CaHgPI (Pmm2)

The formula and the starting structure were drawn at random, so another structure may well be more stable.

How was it computed?
We optimised the atoms and lattice with plane-wave PBE+D3(BJ) in GPAW, keeping the symmetry. We then ran G0W0@PBE (VASP) on the result. For comparison we relaxed it with the machine-learned potential MACE-MPA-0+D3(BJ).

Computing times, on virtual CPUs of a shared server
Method | k-points | One run
PBE+D3(BJ) (GPAW) | 7×6×5 | 90 s on 2 CPUs
SCAN (VASP) | 7×6×5 | not given
HSE06@PBE (GPAW) | 4×4×3 | 2 min on 2 CPUs
G0W0@PBE (VASP) | 3×3×2 | not given
MACE-MPA-0+D3(BJ) | n/a | under 1 s on 1 CPU
One run is the wall time to compute the 4-atom cell from scratch, at fixed geometry with those k-points, plus any analysis of its bands, orbitals and charges, which differs between methods.

A machine-learned potential finds that this structure, once disturbed, distorts and gains at least 189 meV per atom. The G0W0@PBE k-mesh misses a band edge, which was reached by a step of 0.18 eV along the PBE+D3(BJ) bands. Spin-orbit coupling is left out of the properties listed below, though the crystal holds Hg and I. The formation energy's elemental references include the I2 molecule and orthorhombic P.

Where are the atoms?
Orthorhombic, Pmm2 (No. 25), with a = 4.558 Å, b = 4.797 Å, c = 6.694 Å
P 1b (0, 1/2, 0.705)
Ca 1a (0, 0, 0.498)
I 1c (1/2, 0, 0.198)
Hg 1d (1/2, 1/2, 0.836)

What is known of its stability?
At 0 K, MACE-MPA-0+D3(BJ) finds it unstable, with imaginary vibration in a supercell of 32 atoms (down to 43i cm⁻¹).

What does the calculation predict?
Property | PBE+D3(BJ) | G0W0@PBE | MACE-MPA-0+D3(BJ)
Band gap (eV) | 1.24 | 2.04 | n/a
Formation energy (eV/atom) | −0.725 | n/a | −0.734
Volume per atom (Å³) | 36.60 | n/a | 35.54
Bulk modulus (GPa) | n/a | n/a | 27

In PBE+D3(BJ) the gap is indirect; the valence edge is mainly P p; the conduction edge is mainly P p, Hg s and Hg d.